Relaxed structures: P-6m2 NbN(10-10) on Pm-3m CoGa(110)

4 cells of NbN(10-10) on 3 of CoGa(110), with [0001] along [001]; the film is strained by +2.0% and −1.3% in the plane and −0.2% along its normal. The learned potential PET-MAD placed the film on the substrate, for up to three pairs of terminations. DFT then relaxed up to 6 Å on each side of the interface, with the rest of the substrate held and the rest of the film rigid, and the same atoms of each slab alone.

The interface (18 Co, 18 Ga, 20 N and 20 Nb atoms), relaxed in r2SCAN+rVV10:
76
Lattice="2.8358 0 0 0 12.0312 0 0 0 36" pbc="T T F"
Ga 1.416 0.001 6.527
Ga 1.416 4.011 6.527
Ga 1.416 8.021 6.527
Co 2.835 2.005 6.814
Co 2.835 6.016 6.814
Co 2.835 10.026 6.814
Ga 1.417 2.003 8.702
Co 2.835 4.008 8.737
Ga 1.417 6.014 8.702
Co 2.835 8.018 8.737
Ga 1.417 10.024 8.702
Co 2.835 12.028 8.737
Ga 1.417 0 10.694
Co 0.001 2.005 10.716
Ga 1.417 4.01 10.694
Co 0.001 6.015 10.716
Ga 1.417 8.021 10.694
Co 0.001 10.025 10.716
Ga 1.418 1.994 12.707
Co 0 3.998 12.703
Ga 1.418 6.015 12.652
Co 0 8.033 12.703
Ga 1.418 10.036 12.707
Co 0 -0.001 12.752
Co 0 6.015 14.582
Co 0 2.004 14.706
Ga 1.418 3.998 14.737
Ga 1.418 8.032 14.738
Co 0 10.027 14.708
Ga 1.418 0 14.824
Ga 1.418 6.015 16.498
Ga 1.418 2.026 16.689
Ga 1.418 10.005 16.691
Co 0 4.069 16.88
Co 0 7.962 16.878
Co 0 0 16.988
N 0 1.409 18.634
N 0 10.615 18.634
N 0 4.49 18.727
N 0 7.534 18.726
Nb 1.418 3.008 19.338
Nb 1.418 9.015 19.337
Nb 1.418 6.012 19.368
Nb 1.418 12.028 19.399
N 0 2.993 21.057
N 0 6.012 21.054
N 0 9.032 21.057
N 0 12.028 21.105
Nb 1.418 1.5 21.915
Nb 1.418 4.501 21.906
Nb 1.418 7.523 21.906
Nb 1.418 10.524 21.915
N 0.001 1.501 23.608
N 0.001 4.509 23.608
N 0.001 7.516 23.608
N 0.001 10.524 23.608
Nb 1.418 3.004 24.453
Nb 1.418 6.012 24.453
Nb 1.418 9.02 24.453
Nb 1.418 12.028 24.453
N 2.834 3.004 26.157
N 2.834 6.012 26.157
N 2.834 9.02 26.157
N 2.834 12.027 26.157
Nb 1.417 1.5 27.01
Nb 1.417 4.508 27.01
Nb 1.417 7.516 27.01
Nb 1.417 10.523 27.01
N 2.834 1.498 28.703
N 2.834 4.506 28.703
N 2.834 7.514 28.703
N 2.834 10.522 28.703
Nb 1.418 3.003 29.52
Nb 1.418 6.011 29.52
Nb 1.418 9.019 29.52
Nb 1.418 12.027 29.52

The strained slab of P-6m2 NbN(10-10) alone (20 N and 20 Nb atoms), relaxed in r2SCAN+rVV10:
40
Lattice="2.8358 0 0 0 12.0312 0 0 0 24" pbc="T T F"
N 2.835 1.503 6.623
N 2.835 4.511 6.623
N 2.835 7.519 6.623
N 2.835 10.527 6.623
Nb 1.417 0 7.21
Nb 1.417 3.007 7.21
Nb 1.417 6.015 7.21
Nb 1.417 9.023 7.21
N 0 0 8.971
N 0 3.007 8.971
N 0 6.015 8.971
N 0 9.023 8.971
Nb 1.418 1.504 9.803
Nb 1.418 4.511 9.803
Nb 1.418 7.519 9.803
Nb 1.418 10.527 9.803
N 0 1.504 11.511
N 0 4.512 11.511
N 0 7.52 11.511
N 0 10.527 11.511
Nb 1.417 0 12.355
Nb 1.417 3.008 12.355
Nb 1.417 6.016 12.355
Nb 1.417 9.023 12.355
N 2.833 0 14.06
N 2.833 3.007 14.06
N 2.833 6.015 14.06
N 2.833 9.023 14.06
Nb 1.417 1.503 14.913
Nb 1.417 4.511 14.913
Nb 1.417 7.519 14.913
Nb 1.417 10.527 14.913
N 2.833 1.502 16.606
N 2.833 4.51 16.606
N 2.833 7.517 16.606
N 2.833 10.525 16.606
Nb 1.417 -0.001 17.422
Nb 1.417 3.007 17.422
Nb 1.417 6.014 17.422
Nb 1.417 9.022 17.422
